Relaxed point defects in LiTlZn4Mg2S8 (Pmn21)

Each is one defect in a periodic cell, named by the atoms that it adds and removes. Nearby atoms may have rearranged, and its site needn't be the most stable one. Unless it was free, the lattice is the bulk crystal's, which may come from another functional.

One interstitial Mg atom (Li4Mg9S32Tl4Zn16, charge +2), loosely relaxed in r2SCAN+rVV10:
65
Lattice="-7.7701 0 6.3808 -7.7701 0 -6.3808 0 -13.582 0" pbc="T T T"
Mg -7.756 -10.27 -5.458
S -9.62 -9.147 -4.122
S -5.895 -9.146 -4.124
S -9.836 -2.344 -4.084
S -5.673 -2.342 -4.086
S -7.756 -12.306 -4.009
S -7.755 -5.578 -3.968
Zn -9.709 -4.505 -3.227
Zn -5.799 -4.505 -3.229
Tl -7.751 -1.316 -3.188
Li -11.665 -1.136 -3.174
Zn -9.734 -11.33 -3.115
Zn -5.778 -11.317 -3.112
Mg -7.756 -7.836 -3.133
S -13.574 -4.519 -0.906
S -1.934 -4.521 -0.903
S -9.667 -4.44 -0.904
S -5.842 -4.438 -0.907
S -13.709 -11.182 -0.759
S -9.616 -11.23 -0.82
S -5.901 -11.225 -0.816
S -1.809 -11.182 -0.764
S -11.486 -7.901 -0.821
S -4.027 -7.9 -0.821
S -11.643 -1.251 -0.799
S -3.856 -1.252 -0.8
S -7.758 -7.958 -0.719
S -7.752 -1.128 -0.672
Zn -13.347 -8.937 -0.159
Zn -2.171 -8.936 -0.143
Zn -9.648 -9.086 0.041
Zn -5.865 -9.081 0.045
Mg -11.601 -5.575 -0.037
Mg -7.754 -5.606 0.005
Mg -3.911 -5.573 -0.037
Zn -13.55 -2.375 -0.03
Zn -1.948 -2.375 -0.029
Zn -9.678 -2.295 -0.03
Zn -5.824 -2.292 -0.036
Tl -11.609 -12.491 0.093
Tl -3.911 -12.492 0.091
Li -7.756 -12.433 0.061
S -9.814 -2.379 2.291
S -5.691 -2.379 2.286
S -9.717 -9.127 2.369
S -5.797 -9.129 2.372
S -11.652 -5.625 2.396
S -7.753 -5.634 2.444
S -3.854 -5.626 2.395
S -7.755 -12.364 2.464
S -11.616 -12.398 2.625
S -3.901 -12.401 2.621
Mg -11.678 -7.932 3.114
Mg -3.837 -7.932 3.115
Zn -9.7 -4.536 3.147
Zn -5.804 -4.535 3.145
Zn -9.656 -11.282 3.228
Zn -5.854 -11.284 3.234
Mg -7.758 -7.947 3.176
Tl -7.752 -1.254 3.155
Li -11.612 -1.135 3.206
S -7.759 -8.045 5.669
S -7.749 -1.342 5.689
Li -7.777 -12.728 6.22
Mg -7.753 -5.64 6.358

One interstitial Zn atom (Li4Mg8S32Tl4Zn17, charge +2), loosely relaxed in r2SCAN+rVV10:
65
Lattice="-7.7701 0 6.3808 -7.7701 0 -6.3808 0 -13.582 0" pbc="T T T"
S -9.747 -9.079 -4.134
S -5.843 -9.076 -4.123
S -9.82 -2.325 -4.109
S -7.798 -12.284 -4.047
S -7.84 -5.595 -4.027
S -5.705 -2.293 -4.037
Zn -9.739 -11.219 -3.256
Mg -7.802 -7.94 -3.267
Zn -5.946 -4.562 -3.318
Zn -5.885 -11.219 -3.25
Zn -9.743 -4.475 -3.221
Tl -7.846 -1.053 -3.193
Li -3.896 -3.398 -2.019
S -13.743 -11.162 -0.929
S -9.617 -11.166 -0.93
S -5.985 -11.194 -0.931
S -1.839 -11.197 -0.928
S -13.62 -4.41 -0.887
S -9.711 -4.404 -0.89
S -5.79 -4.426 -0.942
S -1.998 -4.423 -0.947
S -3.888 -1.188 -0.889
S -3.914 -7.96 -0.823
S -11.681 -7.911 -0.791
S -7.796 -7.918 -0.824
S -11.657 -1.211 -0.825
S -7.802 -1.127 -0.659
Tl -11.681 -12.344 -0.161
Zn -13.622 -9 -0.071
Zn -9.744 -9.005 -0.072
Zn -5.873 -9.021 -0.079
Zn -1.959 -9.024 -0.082
Mg -11.663 -5.59 -0.068
Mg -7.772 -5.605 -0.09
Li -7.811 -12.404 -0.031
Tl -3.915 -12.212 0.003
Mg -3.893 -5.697 0.01
Zn -13.573 -2.259 -0.042
Zn -9.741 -2.255 -0.031
Zn -5.889 -2.253 -0.036
Zn -1.891 -2.256 -0.034
S -5.843 -9.073 2.25
S -7.786 -12.284 2.339
S -9.747 -9.081 2.257
S -5.731 -2.324 2.266
S -7.713 -5.594 2.357
S -3.893 -5.585 2.426
S -11.664 -5.53 2.408
S -9.85 -2.283 2.358
S -11.677 -12.352 2.461
S -3.911 -12.385 2.505
Zn -9.702 -11.221 3.136
Zn -5.846 -11.211 3.126
Mg -11.678 -7.908 3.12
Mg -7.792 -7.939 3.113
Zn -9.61 -4.557 3.058
Zn -11.668 -0.962 3.111
Mg -3.908 -7.93 3.151
Zn -5.81 -4.474 3.162
Tl -7.693 -1.054 3.186
Li -3.885 -1.111 3.159
S -7.801 -7.921 5.556
S -7.748 -1.131 5.72
Li -7.778 -12.41 6.343
Mg -7.791 -5.609 6.289

One interstitial Zn atom (Li4Mg8S32Tl4Zn17, charge +1, atomic moments summing to 0.7 μB), loosely relaxed in r2SCAN+rVV10:
65
Lattice="-7.7701 0 6.3808 -7.7701 0 -6.3808 0 -13.582 0" pbc="T T T"
S -9.728 -9.08 -4.13
S -5.825 -9.048 -4.116
S -9.834 -2.326 -4.139
S -7.804 -12.27 -4.049
S -7.864 -5.599 -4.035
S -5.74 -2.299 -4.046
Mg -7.792 -7.945 -3.257
Zn -5.976 -4.562 -3.337
Zn -9.725 -11.204 -3.182
Zn -5.865 -11.211 -3.248
Zn -9.758 -4.462 -3.232
Tl -7.882 -1.029 -3.203
Li -3.901 -3.442 -2.144
S -6.035 -11.127 -0.983
S -1.763 -11.135 -0.983
S -5.807 -4.459 -0.965
S -1.999 -4.458 -0.962
S -3.905 -1.318 -0.978
S -13.776 -11.147 -0.855
S -9.566 -11.145 -0.855
S -13.622 -4.408 -0.898
S -9.724 -4.409 -0.899
S -3.894 -7.95 -0.802
S -11.669 -7.917 -0.807
S -7.791 -7.887 -0.822
S -11.673 -1.226 -0.794
S -7.805 -1.141 -0.671
Tl -11.67 -12.319 -0.22
Zn -13.616 -8.983 -0.056
Zn -9.719 -8.981 -0.056
Zn -5.865 -9.034 -0.091
Zn -1.923 -9.039 -0.093
Mg -11.673 -5.602 -0.083
Mg -7.783 -5.597 -0.096
Zn -5.874 -2.274 -0.082
Zn -1.933 -2.269 -0.082
Li -7.744 -12.407 -0.043
Li -0.053 -12.41 -0.04
Mg -3.903 -5.693 0.002
Zn -13.595 -2.255 -0.04
Zn -9.749 -2.255 -0.043
Tl -3.902 -12.267 0.128
S -5.747 -2.327 2.242
S -7.762 -12.273 2.33
S -5.839 -9.08 2.253
S -9.745 -9.05 2.264
S -7.712 -5.602 2.347
S -9.84 -2.302 2.333
S -11.667 -12.36 2.436
S -3.904 -5.586 2.421
S -11.672 -5.523 2.392
S -3.901 -12.387 2.835
Zn -9.598 -4.565 3.048
Zn -9.698 -11.213 3.132
Mg -11.67 -7.895 3.149
Mg -7.776 -7.948 3.124
Mg -3.898 -7.942 3.132
Zn -11.673 -0.968 3.083
Zn -5.844 -11.205 3.199
Zn -5.819 -4.461 3.15
Li -3.906 -1.131 3.187
Tl -7.7 -1.031 3.176
S -7.772 -7.886 5.558
S -7.77 -1.143 5.708
Mg -7.793 -5.597 6.284

One interstitial Tl atom (Li4Mg8S32Tl5Zn16, charge +3), loosely relaxed in r2SCAN+rVV10:
65
Lattice="-7.7701 0 6.3808 -7.7701 0 -6.3808 0 -13.582 0" pbc="T T T"
S -9.87 -2.493 -4.164
S -5.668 -2.493 -4.168
S -9.724 -9.21 -4.111
S -5.817 -9.208 -4.112
S -7.76 -12.438 -3.979
S -7.774 -5.718 -4.005
Tl -7.769 -1.349 -3.528
Zn -9.702 -11.355 -3.304
Zn -5.816 -11.354 -3.309
Mg -7.771 -8.036 -3.283
Zn -9.723 -4.652 -3.292
Zn -5.827 -4.653 -3.297
S -13.618 -4.571 -0.98
S -9.718 -4.602 -0.965
S -5.825 -4.604 -0.968
S -1.925 -4.572 -0.979
S -13.713 -11.299 -0.944
S -9.73 -11.268 -0.908
S -5.784 -11.266 -0.912
S -1.803 -11.3 -0.945
S -11.73 -8.042 -0.871
S -3.805 -8.043 -0.867
S -7.768 -1.548 -0.851
S -11.658 -1.371 -0.893
S -3.876 -1.372 -0.889
S -7.767 -8.118 -0.804
Tl -7.751 -12.748 -0.208
Zn -13.622 -9.148 -0.054
Zn -1.911 -9.15 -0.053
Zn -9.834 -8.996 -0.111
Zn -5.702 -8.999 -0.108
Mg -11.685 -5.711 -0.109
Mg -7.771 -5.742 -0.097
Mg -3.858 -5.711 -0.109
Zn -9.816 -2.502 -0.054
Zn -5.721 -2.505 -0.056
Zn -13.601 -2.447 -0.111
Zn -1.934 -2.45 -0.107
Tl -11.805 -12.62 -0.011
Tl -3.706 -12.623 -0.008
Li -7.778 -10.164 1.171
S -9.67 -9.186 2.243
S -5.873 -9.188 2.243
S -5.688 -2.441 2.247
S -11.653 -5.711 2.323
S -7.773 -5.66 2.329
S -3.893 -5.709 2.324
S -9.857 -2.441 2.25
S -7.761 -12.433 2.379
S -11.663 -12.515 2.506
S -3.859 -12.514 2.508
Zn -9.792 -11.343 3.142
Zn -5.73 -11.344 3.142
Mg -11.656 -8.007 3.075
Mg -3.887 -8.006 3.071
Zn -9.732 -4.628 3.082
Zn -5.815 -4.626 3.081
Li -11.674 -1.225 3.132
Li -3.865 -1.226 3.128
Mg -7.771 -7.904 3.192
Tl -7.772 -1.469 3.196
S -7.767 -8.05 5.595
S -7.768 -1.248 5.691
Mg -7.771 -5.711 6.321
Li -7.755 -12.52 6.353

One interstitial Tl atom (Li4Mg8S32Tl5Zn16, charge +1), loosely relaxed in r2SCAN+rVV10:
65
Lattice="-7.7701 0 6.3808 -7.7701 0 -6.3808 0 -13.582 0" pbc="T T T"
Mg -7.769 -5.601 -6.363
Tl -7.773 -11.326 -5.409
S -9.722 -9.154 -4.052
S -5.818 -9.156 -4.054
S -9.816 -2.363 -4.076
S -5.727 -2.359 -4.078
S -7.77 -5.605 -3.931
Mg -11.635 -7.907 -3.189
Mg -7.769 -7.93 -3.223
Mg -3.907 -7.909 -3.189
Zn -9.722 -4.52 -3.205
Zn -5.818 -4.517 -3.208
Li -11.609 -1.117 -3.153
Tl -7.772 -1.371 -3.051
Li -3.932 -1.119 -3.149
S -7.769 -12.431 -2.921
Zn -9.822 -11.224 -2.918
Zn -5.715 -11.225 -2.92
S -13.506 -11.079 -1.122
S -2.037 -11.075 -1.129
S -9.716 -4.457 -0.876
S -5.824 -4.455 -0.879
S -13.632 -4.409 -0.86
S -1.906 -4.409 -0.857
S -7.769 -7.924 -0.786
S -11.647 -7.831 -0.756
S -3.891 -7.833 -0.755
S -11.653 -1.258 -0.783
S -3.884 -1.255 -0.78
S -9.73 -11.091 -0.629
S -5.811 -11.09 -0.63
S -7.77 -1.291 -0.499
Li -7.769 -12.452 -0.268
Zn -13.513 -8.979 -0.056
Zn -2.022 -8.977 -0.054
Tl -11.731 -12.472 0.012
Tl -3.809 -12.47 0.011
Zn -9.732 -8.89 0.032
Zn -5.805 -8.889 0.034
Mg -7.769 -5.606 -0.015
Mg -11.678 -5.528 0.003
Mg -3.862 -5.528 0.001
Zn -13.649 -2.24 -0.027
Zn -1.89 -2.239 -0.025
Zn -9.739 -2.345 0.058
Zn -5.799 -2.343 0.054
S -7.769 -12.351 2.344
S -9.705 -9 2.337
S -5.837 -9 2.34
S -11.659 -5.602 2.435
S -7.771 -5.573 2.434
S -3.882 -5.6 2.434
S -9.886 -2.369 2.375
S -5.658 -2.365 2.371
S -11.729 -12.421 2.545
S -3.807 -12.416 2.544
Zn -9.785 -11.222 2.902
Zn -5.753 -11.222 2.907
Tl -7.773 -1.284 3.116
Mg -7.771 -7.869 3.237
Zn -9.721 -4.534 3.204
Zn -5.82 -4.532 3.201
Li -7.774 -12.344 4.775
S -7.767 -7.946 5.681
S -7.77 -1.01 5.719

One interstitial Tl atom (Li4Mg8S32Tl5Zn16, charge +2, atomic moments summing to 0.7 μB), loosely relaxed in r2SCAN+rVV10:
65
Lattice="-7.7701 0 6.3808 -7.7701 0 -6.3808 0 -13.582 0" pbc="T T T"
Li -7.766 -12.534 -6.364
S -9.873 -2.487 -4.184
S -5.665 -2.487 -4.189
S -9.716 -9.196 -4.107
S -5.819 -9.196 -4.104
S -7.769 -5.701 -4.008
S -7.768 -12.438 -3.937
Tl -7.769 -1.357 -3.504
Zn -9.724 -11.343 -3.267
Zn -5.81 -11.345 -3.27
Mg -7.767 -8.02 -3.267
Zn -9.726 -4.637 -3.292
Zn -5.81 -4.637 -3.295
S -9.765 -4.67 -0.965
S -5.771 -4.67 -0.969
S -13.626 -4.542 -0.991
S -1.911 -4.541 -0.988
S -13.725 -11.311 -0.89
S -1.807 -11.311 -0.892
S -9.749 -11.194 -0.915
S -5.782 -11.192 -0.918
S -11.766 -8.023 -0.868
S -3.764 -8.024 -0.866
S -7.769 -1.826 -0.935
S -11.637 -1.332 -0.89
S -3.897 -1.333 -0.887
S -7.766 -8.1 -0.797
Tl -7.763 -12.921 -0.254
Zn -9.858 -8.982 -0.122
Zn -5.673 -8.983 -0.121
Mg -11.733 -5.721 -0.096
Mg -7.767 -5.729 -0.105
Mg -3.804 -5.721 -0.096
Zn -9.832 -2.543 -0.075
Zn -5.706 -2.542 -0.078
Zn -13.582 -2.408 -0.128
Zn -1.951 -2.408 -0.124
Tl -11.738 -12.559 -0.007
Tl -3.795 -12.558 -0.006
Zn -13.633 -9.158 -0.044
Zn -1.893 -9.158 -0.046
Li -7.769 -10.274 1.036
S -9.661 -9.203 2.233
S -5.875 -9.203 2.233
S -9.839 -2.428 2.234
S -5.705 -2.427 2.23
S -11.639 -5.713 2.33
S -7.769 -5.665 2.327
S -3.897 -5.712 2.33
S -11.656 -12.501 2.518
S -3.877 -12.5 2.518
S -7.767 -12.408 2.469
Mg -11.637 -8.018 3.078
Mg -3.898 -8.018 3.075
Zn -9.717 -4.604 3.071
Zn -5.82 -4.604 3.069
Li -11.671 -1.219 3.125
Li -3.87 -1.219 3.121
Zn -9.771 -11.354 3.19
Zn -5.762 -11.354 3.193
Mg -7.768 -7.929 3.168
Tl -7.772 -1.379 3.169
S -7.763 -8.038 5.583
S -7.767 -1.247 5.688
Mg -7.768 -5.698 6.313

S in place of one Li atom (Li3Mg8S33Tl4Zn16, charge +1), loosely relaxed in r2SCAN+rVV10:
64
Lattice="-7.7701 0 6.3808 -7.7701 0 -6.3808 0 -13.582 0" pbc="T T T"
S -9.726 -9.095 -4.134
S -5.862 -9.119 -4.119
S -7.809 -12.527 -3.972
S -9.872 -2.378 -3.973
S -5.663 -2.397 -3.995
S -7.776 -5.59 -3.931
Zn -9.87 -11.222 -3.298
Zn -5.768 -11.255 -3.248
Mg -7.791 -7.934 -3.245
Zn -9.747 -4.569 -3.167
Zn -5.806 -4.571 -3.158
Li -11.681 -1.096 -3.144
Li -3.884 -1.089 -3.143
Tl -7.748 -1.465 -3.034
S -9.564 -11.224 -0.997
S -13.563 -11.053 -0.997
S -5.975 -11.21 -0.947
S -1.847 -11.17 -0.924
S -13.587 -4.499 -0.857
S -11.627 -7.929 -0.807
S -7.784 -7.931 -0.811
S -3.907 -7.935 -0.817
S -9.71 -4.436 -0.838
S -5.834 -4.436 -0.831
S -1.946 -4.431 -0.844
S -11.652 -1.23 -0.767
S -3.935 -1.211 -0.764
S -7.784 -1.165 -0.555
Tl -11.633 -12.364 -0.064
Tl -3.868 -12.326 -0.088
Zn -9.704 -9.067 -0.102
Zn -5.848 -9.035 -0.108
Zn -1.973 -9.033 -0.095
Zn -13.596 -8.942 -0.065
Li -7.775 -12.416 0.002
Mg -11.629 -5.64 -0.006
Mg -7.774 -5.626 -0.005
Mg -3.894 -5.634 -0.026
Mg -0.011 -5.615 0.008
Zn -13.468 -2.399 0.066
Zn -9.737 -2.297 0.063
Zn -5.833 -2.294 0.078
Zn -2.126 -2.332 0.097
S -15.003 -12.98 0.387
S -9.724 -9.094 2.233
S -5.852 -9.072 2.226
S -7.809 -12.282 2.4
S -11.645 -5.623 2.438
S -7.784 -5.596 2.436
S -3.906 -5.611 2.42
S -9.834 -2.346 2.399
S -5.75 -2.344 2.413
S -11.655 -12.404 2.481
S -3.952 -12.419 2.464
Zn -5.834 -11.211 3.08
Mg -11.67 -7.965 3.126
Mg -7.792 -7.933 3.134
Mg -3.908 -7.948 3.132
Tl -7.803 -1.077 3.137
Zn -9.776 -11.203 3.172
Zn -9.714 -4.53 3.202
Zn -5.845 -4.539 3.191
S -7.794 -7.911 5.58
S -7.77 -1.332 5.92

S in place of one Li atom (Li3Mg8S33Tl4Zn16, charge +3), loosely relaxed in r2SCAN+rVV10:
64
Lattice="-7.7701 0 6.3808 -7.7701 0 -6.3808 0 -13.582 0" pbc="T T T"
S -7.713 -12.221 -6.301
S -7.715 -12.201 -4.267
S -9.886 -2.365 -4.086
S -5.61 -2.377 -4.088
S -9.717 -9.018 -4.016
S -5.851 -8.999 -4.001
S -7.763 -5.567 -3.967
Zn -5.664 -11.1 -3.202
Mg -3.861 -7.893 -3.164
Zn -9.735 -4.555 -3.224
Zn -5.781 -4.568 -3.226
Tl -7.745 -1.58 -3.174
Zn -10.044 -11.057 -3.149
Mg -7.79 -7.842 -3.116
Li -3.833 -1.14 -3.146
S -9.652 -11.224 -0.897
S -5.937 -11.215 -0.91
S -13.554 -4.564 -0.91
S -9.696 -4.494 -0.905
S -5.839 -4.472 -0.908
S -1.964 -4.514 -0.911
S -1.912 -11.105 -0.774
S -11.682 -8.042 -0.755
S -11.643 -1.333 -0.821
S -3.859 -1.291 -0.793
S -13.789 -11.205 -0.683
S -7.804 -7.992 -0.695
S -3.941 -7.979 -0.729
S -7.756 -1.143 -0.705
Li -7.776 -12.439 0.01
Zn -9.738 -9.058 0.045
Zn -5.864 -9.058 0.034
Mg -11.613 -5.688 -0.037
Mg -7.761 -5.635 -0.01
Mg -3.911 -5.632 -0.034
Zn -13.538 -2.462 -0.023
Zn -9.654 -2.366 -0.038
Zn -1.945 -2.402 -0.023
Zn -5.839 -2.343 -0.037
Tl -4.028 -12.55 0.064
Zn -1.975 -8.875 0.061
Zn -13.662 -8.837 0.097
Tl -11.433 -12.659 0.152
S -9.828 -2.368 2.277
S -5.691 -2.373 2.278
S -7.828 -12.434 2.438
S -9.731 -9.136 2.37
S -5.854 -9.147 2.376
S -11.626 -5.622 2.396
S -7.76 -5.599 2.418
S -3.889 -5.614 2.397
S -11.631 -12.402 2.638
S -3.98 -12.411 2.608
Zn -5.974 -11.305 3.106
Zn -9.702 -4.532 3.141
Zn -5.815 -4.536 3.144
Zn -9.653 -11.269 3.195
Mg -7.792 -7.906 3.153
Mg -3.941 -7.894 3.185
Tl -7.757 -1.319 3.2
Li -3.911 -1.137 3.204
S -7.808 -7.934 5.61
S -7.719 -1.398 5.726
Mg -7.773 -5.598 6.356

S in place of one Li atom (Li3Mg8S33Tl4Zn16, charge -1), loosely relaxed in r2SCAN+rVV10:
64
Lattice="-7.7701 0 6.3808 -7.7701 0 -6.3808 0 -13.582 0" pbc="T T T"
S -7.771 -13.078 -4.941
S -9.775 -9.012 -4.101
S -5.768 -9.009 -4.101
S -9.96 -2.527 -4.14
S -5.606 -2.529 -4.143
S -7.783 -5.647 -3.967
Tl -7.783 -1.479 -3.395
S -7.768 -11.919 -3.208
Mg -7.773 -7.98 -3.232
Zn -9.77 -4.621 -3.238
Zn -5.796 -4.622 -3.239
Zn -9.893 -11.057 -3.027
Zn -5.642 -11.053 -3.029
S -13.857 -11.221 -0.898
S -1.691 -11.225 -0.902
S -13.599 -4.52 -0.947
S -9.732 -4.486 -0.91
S -5.827 -4.487 -0.911
S -1.959 -4.519 -0.946
S -11.657 -7.959 -0.769
S -7.772 -7.987 -0.778
S -3.883 -7.959 -0.767
S -11.681 -1.222 -0.828
S -7.782 -1.227 -0.841
S -3.881 -1.221 -0.827
S -9.772 -11.179 -0.712
S -5.774 -11.174 -0.715
Li -7.772 -12.452 -0.245
Zn -13.597 -9.095 -0.072
Zn -1.942 -9.098 -0.073
Mg -11.668 -5.646 -0.051
Mg -7.78 -5.645 -0.073
Mg -3.89 -5.646 -0.052
Zn -13.59 -2.357 -0.085
Zn -1.974 -2.356 -0.083
Zn -9.723 -2.284 -0.098
Zn -5.842 -2.285 -0.098
Tl -3.667 -12.399 0.049
Zn -9.732 -9.025 0.046
Zn -5.809 -9.02 0.046
Tl -11.883 -12.4 0.051
S -9.822 -2.335 2.235
S -5.741 -2.337 2.233
S -7.77 -12.334 2.259
S -9.683 -9.09 2.362
S -5.862 -9.091 2.361
S -3.955 -5.652 2.381
S -11.606 -5.648 2.382
S -7.78 -5.594 2.368
S -11.678 -12.379 2.593
S -3.862 -12.378 2.592
Zn -9.708 -4.478 3.103
Zn -5.852 -4.481 3.102
Tl -7.781 -1.128 3.144
Zn -9.678 -11.291 3.17
Zn -5.861 -11.292 3.173
Mg -11.609 -7.922 3.186
Mg -7.772 -7.888 3.196
Mg -3.934 -7.926 3.184
Li -11.682 -1.129 3.162
Li -3.884 -1.127 3.161
S -7.771 -7.94 5.627
S -7.782 -1.305 5.643
Mg -7.779 -5.621 6.349

S in place of one Li atom (Li3Mg8S33Tl4Zn16, charge -3), relaxed in r2SCAN+rVV10:
64
Lattice="-7.7701 0 6.3808 -7.7701 0 -6.3808 0 -13.582 0" pbc="T T T"
Mg -7.747 -5.601 -6.361
S -8.118 -13.178 -5.145
S -5.773 -2.369 -4.259
S -9.744 -9.057 -4.098
S -5.802 -9.094 -4.071
S -7.759 -5.647 -3.929
S -7.812 -12.16 -3.331
Zn -9.788 -4.582 -3.329
Zn -5.783 -4.414 -3.331
Li -4.069 -1.113 -3.255
Mg -7.765 -7.974 -3.235
Mg -3.924 -7.911 -3.168
Li -11.498 -1.166 -3.247
Zn -5.708 -11.193 -3.01
Zn -9.825 -11.113 -2.99
Tl -8.099 -1.539 -2.94
S -1.688 -10.975 -1.043
S -1.929 -4.665 -1.02
S -9.714 -4.447 -0.963
S -5.8 -4.357 -0.955
S -13.789 -11.24 -0.859
S -13.604 -4.501 -0.923
S -11.634 -1.241 -0.856
S -3.881 -1.2 -0.876
S -11.671 -7.953 -0.773
S -7.739 -7.957 -0.791
S -5.549 -11.287 -0.732
S -9.643 -11.137 -0.694
S -3.948 -7.858 -0.742
Zn -1.932 -2.439 -0.299
Mg -7.729 -5.586 -0.155
Zn -13.68 -2.259 -0.151
Li -7.596 -12.34 -0.077
Zn -1.998 -8.956 -0.078
Mg -11.65 -5.613 -0.093
Tl -11.755 -12.42 -0.018
Zn -5.799 -9.163 -0.032
Zn -13.601 -9.115 -0.036
Zn -9.714 -8.964 0.017
Mg -3.915 -5.533 0.008
S -7.786 -1.13 0.027
Zn -9.767 -2.308 0.068
Zn -5.756 -2.227 0.098
Tl -2.993 -12.661 0.256
S -2.399 -2.7 1.908
S -7.783 -12.181 2.344
S -5.876 -9.087 2.317
S -9.728 -8.962 2.328
S -11.693 -5.676 2.335
S -7.762 -5.599 2.293
S -3.973 -5.762 2.427
S -10.038 -2.451 2.369
S -5.617 -2.395 2.415
S -11.653 -12.372 2.526
S -3.862 -12.352 2.658
Tl -7.834 -1.167 2.797
Zn -9.731 -11.187 3.083
Zn -9.74 -4.598 3.054
Zn -5.836 -4.536 3.142
Zn -5.872 -11.253 3.208
Mg -3.931 -8.017 3.181
Mg -7.76 -7.866 3.183
S -7.834 -1.29 5.385
S -7.734 -7.905 5.627

S in place of one Li atom (Li3Mg8S33Tl4Zn16, charge +2, atomic moments summing to 0.7 μB), loosely relaxed in r2SCAN+rVV10:
64
Lattice="-7.7701 0 6.3808 -7.7701 0 -6.3808 0 -13.582 0" pbc="T T T"
Mg -7.78 -5.612 -6.367
S -7.689 -12.852 -6.102
S -9.686 -9.101 -4.12
S -5.834 -9.095 -4.117
S -7.771 -12.563 -4.02
S -9.92 -2.395 -3.964
S -5.665 -2.398 -3.972
S -7.787 -5.581 -3.928
Zn -9.854 -11.203 -3.26
Zn -5.665 -11.198 -3.254
Mg -7.762 -7.917 -3.227
Zn -9.768 -4.593 -3.155
Zn -5.808 -4.594 -3.155
Li -11.698 -1.089 -3.127
Li -3.89 -1.086 -3.134
Tl -7.79 -1.567 -3.035
S -9.552 -11.22 -0.975
S -5.965 -11.211 -0.97
S -13.584 -11.083 -0.968
S -1.914 -11.124 -0.96
S -11.614 -7.934 -0.809
S -7.757 -7.932 -0.797
S -3.883 -7.947 -0.806
S -13.611 -4.445 -0.849
S -9.721 -4.439 -0.832
S -5.837 -4.442 -0.833
S -1.946 -4.437 -0.844
S -11.652 -1.219 -0.762
S -3.931 -1.22 -0.766
S -7.791 -1.164 -0.579
Tl -11.609 -12.363 -0.068
Tl -3.913 -12.373 -0.063
Zn -9.682 -9.046 -0.097
Zn -5.826 -9.037 -0.094
Zn -1.928 -8.976 -0.063
Zn -13.568 -8.946 -0.058
Li -7.758 -12.426 -0.011
Mg -11.655 -5.633 -0.016
Mg -7.78 -5.624 0.002
Mg -3.898 -5.639 -0.02
Zn -13.446 -2.369 0.103
Zn -2.151 -2.366 0.113
Zn -9.739 -2.305 0.06
Zn -5.843 -2.304 0.058
S -9.698 -9.098 2.239
S -5.825 -9.097 2.239
S -7.763 -12.3 2.396
S -11.649 -5.62 2.43
S -7.788 -5.593 2.442
S -3.921 -5.622 2.426
S -9.853 -2.353 2.4
S -5.73 -2.355 2.396
S -11.616 -12.416 2.475
S -3.909 -12.42 2.479
Tl -7.799 -1.114 3.035
Zn -9.72 -11.223 3.103
Zn -5.804 -11.223 3.1
Mg -11.635 -7.951 3.134
Mg -3.885 -7.954 3.131
Mg -7.761 -7.931 3.129
Zn -9.722 -4.542 3.203
Zn -5.852 -4.545 3.198
S -7.756 -7.911 5.578
S -7.796 -1.273 5.959

S in place of one Li atom (Li3Mg8S33Tl4Zn16, charge -2, atomic moments summing to 0.7 μB), loosely relaxed in r2SCAN+rVV10:
64
Lattice="-7.7701 0 6.3808 -7.7701 0 -6.3808 0 -13.582 0" pbc="T T T"
S -7.83 -13.071 -4.94
S -9.989 -2.54 -4.161
S -5.643 -2.529 -4.15
S -9.78 -9.024 -4.114
S -5.765 -9.004 -4.087
S -7.789 -5.645 -3.959
Tl -7.822 -1.47 -3.396
S -7.759 -11.895 -3.225
Mg -7.783 -7.991 -3.243
Zn -9.78 -4.621 -3.24
Zn -5.804 -4.614 -3.228
Zn -9.901 -11.054 -2.971
Zn -5.608 -11.063 -2.993
S -1.523 -11.098 -1.019
S -13.588 -4.505 -0.956
S -3.914 -1.388 -0.953
S -1.95 -4.575 -0.949
S -9.742 -4.499 -0.912
S -5.855 -4.533 -0.906
S -13.912 -11.224 -0.822
S -11.676 -7.966 -0.79
S -7.776 -7.971 -0.794
S -3.899 -7.95 -0.752
S -11.682 -1.237 -0.804
S -7.794 -1.243 -0.844
S -5.713 -11.179 -0.716
S -9.697 -11.147 -0.66
Li -7.69 -12.439 -0.277
Zn -13.617 -9.089 -0.052
Zn -1.933 -9.079 -0.105
Mg -11.678 -5.661 -0.06
Mg -7.8 -5.662 -0.065
Zn -2.033 -2.397 -0.125
Zn -13.6 -2.34 -0.086
Zn -9.732 -2.294 -0.096
Zn -5.832 -2.31 -0.128
Tl -11.851 -12.354 -0.006
Zn -5.832 -9.066 0.033
Zn -9.73 -8.982 0.036
Mg -3.9 -5.651 -0.047
Tl -3.451 -12.494 0.143
S -7.756 -12.329 2.229
S -9.814 -2.349 2.23
S -5.754 -2.334 2.218
S -9.697 -9.03 2.339
S -5.892 -9.092 2.364
S -3.966 -5.659 2.386
S -11.62 -5.641 2.374
S -7.785 -5.594 2.371
S -11.654 -12.366 2.562
S -3.902 -12.366 2.834
Zn -9.671 -11.252 3.127
Zn -9.715 -4.482 3.106
Zn -5.859 -4.469 3.092
Li -11.687 -1.123 3.1
Tl -7.787 -1.099 3.14
Zn -5.892 -11.283 3.235
Mg -11.624 -7.91 3.208
Mg -7.78 -7.884 3.222
Mg -3.947 -7.949 3.16
Li -3.9 -1.128 3.187
S -7.746 -7.88 5.647
S -7.817 -1.336 5.636
Mg -7.755 -5.59 6.366
